Relaxed crystal structures

BiPO4 (I41/amd), relaxed in r2SCAN+rVV10:
{"group": "I4_1/amd", "origin": 2, "cell": {"a": 7.08, "c": 6.196}, "sites": [["Bi", "4a", 0, 0.75, 0.125], ["P", "4b", 0, 0.25, 0.375], ["O", "16h", 0, 0.0788, 0.2204]]}

KBiO2 (R-3m), relaxed in r2SCAN:
{"group": "R-3m", "cell": {"a": 3.592, "c": 18.708}, "sites": [["K", "3a", 0, 0, 0], ["Bi", "3b", 0, 0, 0.5], ["O", "6c", 0, 0, 0.2346]]}

KBiO2 (P3121), relaxed in r2SCAN:
{"group": "P3_121", "cell": {"a": 3.626, "c": 18.675}, "sites": [["K", "3a", 0.3336, 0, "1/3"], ["Bi", "3b", 0.411, 0, "5/6"], ["O", "6c", 0.3439, 0.007, 0.5683]]}

BiNbO4 (I41/a), relaxed in r2SCAN+rVV10:
{"group": "I4_1/a", "origin": 2, "cell": {"a": 5.306, "c": 11.271}, "sites": [["Bi", "4a", 0, 0.25, 0.125], ["Nb", "4b", 0, 0.25, 0.625], ["O", "16f", 0.1725, 1.0066, 0.7137]]}

BiNbO4 (I41/amd), relaxed in r2SCAN+rVV10:
{"group": "I4_1/amd", "origin": 2, "cell": {"a": 7.411, "c": 6.783}, "sites": [["Bi", "4a", 0, 0.75, 0.125], ["Nb", "4b", 0, 0.25, 0.375], ["O", "16h", 0, 0.0606, 0.1982]]}
